Relaxed structures: Pm-3m Rb3AuO(110) on Fm-3m NaCl(110)

1 cell of Rb3AuO(110) on 2 of NaCl(110), with [001] along [001]; the film is strained by +1.6% and +1.6% in the plane and −1.1% along its normal. The learned potential PET-MAD placed the film on the substrate, for up to three pairs of terminations. DFT then relaxed up to 6 Å on each side of the interface, with the rest of the substrate held and the rest of the film rigid, and the same atoms of each slab alone.

The interface (6 Au, 20 Cl, 20 Na, 6 O and 18 Rb atoms), relaxed in r2SCAN+rVV10:
70
Lattice="0 5.5514 0 -7.8509 0 0 0 0 56" pbc="T T F"
Cl -5.883 0 7.416
Cl -1.958 0 7.416
Na -5.893 2.779 7.616
Na -1.967 2.779 7.616
Na -7.845 0.002 9.334
Na -3.919 0.002 9.334
Cl -3.927 2.776 9.429
Cl -0.001 2.776 9.429
Cl -5.887 0 11.355
Cl -1.962 0 11.355
Na -5.892 2.776 11.403
Na -1.966 2.776 11.403
Na -3.926 0 13.337
Na 0 0 13.337
Cl -3.926 2.776 13.337
Cl 0 2.776 13.337
Cl -5.888 0 15.3
Cl -1.963 0 15.3
Na -5.888 2.776 15.3
Na -1.963 2.776 15.3
Na -3.926 0 17.262
Na 0 0 17.262
Cl -3.926 2.776 17.262
Cl 0 2.776 17.262
Cl -5.888 0 19.225
Cl -1.963 0 19.225
Na -5.888 2.776 19.225
Na -1.963 2.776 19.225
Na -3.929 0.043 21.206
Cl -3.925 2.816 21.157
Cl -0.001 2.762 21.226
Na -0.007 5.532 21.185
Cl -1.984 0.073 23.132
Na -5.816 2.773 23.107
Cl -5.883 0.004 23.206
Na -2.05 2.874 23.18
Na -0.057 0.559 24.806
Cl -3.945 2.478 25.114
Cl -7.825 3.209 25.143
Na -5.545 4.48 25.891
Rb -2.599 5.023 26.604
O -4.931 4.929 27.914
Rb -5.185 2.083 28.155
Au -1.248 2.056 28.434
Rb -7.173 4.846 29.721
Rb -3.244 4.835 30.142
Au -5.008 2.057 31.848
Rb -1.082 2.057 31.848
O -1.082 4.833 31.848
Rb -6.97 4.833 33.757
Rb -3.045 4.833 33.757
Rb -5.008 2.057 35.666
Au -1.082 2.057 35.666
O -5.008 4.833 35.666
Rb -6.97 4.833 37.576
Rb -3.045 4.833 37.576
Au -5.008 2.057 39.485
Rb -1.082 2.057 39.485
O -1.082 4.833 39.485
Rb -6.97 4.833 41.394
Rb -3.045 4.833 41.394
Rb -5.008 2.057 43.303
Au -1.082 2.057 43.303
O -5.008 4.833 43.303
Rb -7.231 4.833 44.933
Rb -3.297 4.838 45.48
Au -5.337 2.068 46.877
Rb -1.515 2.061 47.123
O -0.986 4.833 47.102
Rb -6.805 4.835 48.578

The strained slab of Pm-3m Rb3AuO(110) alone (6 Au, 6 O and 18 Rb atoms), relaxed in r2SCAN+rVV10:
30
Lattice="0 5.5514 0 -7.8509 0 0 0 0 35.84" pbc="T T F"
Rb -2.878 4.852 6.918
Rb -5.439 2.077 8.365
O -4.912 4.849 8.392
Au -1.41 2.084 8.616
Rb -7.221 4.854 10.02
Rb -3.308 4.85 10.563
Au -5.011 2.074 12.193
Rb -1.086 2.074 12.193
O -1.086 4.849 12.193
Rb -6.974 4.849 14.102
Rb -3.048 4.849 14.102
Rb -5.011 2.074 16.011
Au -1.086 2.074 16.011
O -5.011 4.849 16.011
Rb -6.974 4.849 17.921
Rb -3.048 4.849 17.921
Au -5.011 2.074 19.83
Rb -1.086 2.074 19.83
O -1.086 4.849 19.83
Rb -6.974 4.849 21.739
Rb -3.048 4.849 21.739
Rb -5.011 2.074 23.648
Au -1.086 2.074 23.648
O -5.011 4.849 23.648
Rb -7.234 4.85 25.278
Rb -3.3 4.854 25.825
Au -5.341 2.085 27.222
O -0.989 4.849 27.447
Rb -1.518 2.078 27.468
Rb -6.808 4.852 28.922
